Relaxed structures: GaAs0.3125Sb0.6875/AlAs on In0.21Al0.79As(110)

Each layer is strained to the substrate's lattice, and an alloy is one quasirandom cell.

Bulk AlAs, strained in its (110) plane (AlAs), relaxed in r2SCAN+rVV10:
{"group": "Imm2", "cell": {"a": 3.972, "b": 4.069, "c": 5.754}, "sites": [["Al", "2b", 0, 0.5, 0.2516], ["As", "2a", 0, 0, 0.4984]]}

A superlattice of the two layers (32 Al, 42 As, 32 Ga and 22 Sb atoms), relaxed in r2SCAN:
128
Lattice="8.1374 0 0 0 11.508 0 0 0 33.1727" pbc="T T T"
Ga 4.075 0.109 0.974
Ga 8.135 5.691 0.979
As 2.034 4.315 1.058
As 6.107 4.306 1.101
Ga 4.077 5.726 1.116
Sb 2.03 10.062 1.097
Sb 6.107 10.06 1.051
Ga 8.127 0.159 1.153
Ga 1.944 2.96 3.113
Sb 4.08 1.517 3.155
As 8.113 1.546 3.183
Ga 6.178 3.032 3.232
As 4.095 7.107 3.18
Sb 8.125 7.129 3.158
Ga 2.144 8.563 3.225
Ga 6.005 8.604 3.191
Ga 0.006 0.174 5.233
Ga 4.062 0.125 5.349
Ga 8.041 5.748 5.347
Ga 4.156 5.785 5.256
Sb 2.031 10.074 5.347
Sb 6.106 10.088 5.338
Sb 2.032 4.313 5.351
As 6.099 4.325 5.356
Sb 4.082 1.524 7.54
Sb 8.125 1.503 7.534
Ga 6.102 3.105 7.538
Sb 4.088 7.132 7.53
Sb 8.122 7.13 7.539
Ga 2.025 8.682 7.547
Ga 2.036 3.048 7.649
Ga 6.116 8.712 7.551
Ga 4.084 0.095 9.694
As 2.033 4.35 9.728
As 6.105 4.324 9.715
Ga 8.125 5.675 9.7
Ga 8.12 0.151 9.801
Ga 4.084 5.717 9.775
Sb 2.03 10.076 9.75
Sb 6.108 10.069 9.752
Sb 4.074 1.535 11.839
As 8.117 1.558 11.804
Ga 1.942 2.971 11.761
Ga 6.178 3.03 11.844
As 4.09 7.101 11.825
Sb 8.127 7.119 11.859
Ga 2.142 8.549 11.874
Ga 6.005 8.577 11.872
Ga 0.004 0.166 13.826
Ga 4.155 5.796 13.9
Ga 4.061 0.121 14.01
Sb 2.031 4.314 14.016
As 6.1 4.327 13.984
Sb 2.029 10.073 13.994
Sb 6.106 10.086 14.006
Ga 8.042 5.761 14.06
Sb 8.118 1.437 16.132
Ga 6.101 3.06 16.13
Sb 4.091 7.172 16.149
Sb 4.089 1.45 16.236
Sb 8.116 7.172 16.245
Ga 2.029 8.732 16.245
Ga 2.035 2.984 16.275
Ga 6.108 8.777 16.282
As 2.035 4.305 18.342
As 6.103 4.292 18.284
Al 4.075 5.681 18.343
As 2.033 10.055 18.315
Al 8.131 11.442 18.333
Al 8.131 5.671 18.399
As 6.104 10.059 18.361
Al 4.074 11.433 18.386
As 0.003 1.414 20.297
As 4.066 1.415 20.328
Al 2.035 2.821 20.299
Al 6.102 2.816 20.263
As 0.002 7.171 20.334
As 4.067 7.168 20.303
Al 2.034 8.579 20.288
Al 6.104 8.568 20.309
As 2.035 4.286 22.282
As 6.104 4.283 22.257
Al 0.001 5.702 22.299
Al 4.069 5.704 22.285
As 2.035 10.043 22.273
As 6.103 10.043 22.282
Al 0 11.463 22.286
Al 4.069 11.46 22.3
As 0 1.415 24.273
As 4.07 1.417 24.274
Al 2.035 2.834 24.271
Al 6.103 2.836 24.26
As 0 7.162 24.274
As 4.07 7.161 24.273
Al 2.034 8.582 24.258
Al 6.104 8.582 24.263
As 2.035 10.045 26.237
As 6.104 10.046 26.238
Al 4.07 11.461 26.248
As 2.035 4.287 26.259
As 6.104 4.286 26.257
Al 0 5.707 26.255
Al 4.07 5.71 26.266
Al 0 11.464 26.261
As 4.07 1.403 28.232
Al 2.036 2.819 28.238
Al 6.103 2.821 28.245
As 0 7.177 28.225
Al 2.034 8.596 28.224
Al 6.104 8.596 28.22
As 0 1.402 28.262
As 4.07 7.175 28.253
As 2.035 4.29 30.206
As 6.104 4.288 30.225
Al 0.001 5.686 30.179
Al 4.069 5.693 30.229
As 2.035 10.049 30.214
As 6.104 10.049 30.206
Al 4.07 11.468 30.225
Al 0.001 11.472 30.273
Al 2.029 8.516 32.136
Al 6.109 8.502 32.114
As 0.003 1.477 32.246
As 4.067 1.494 32.151
Al 2.035 2.882 32.222
Al 6.104 2.876 32.248
As 0.003 7.117 32.152
As 4.067 7.118 32.233
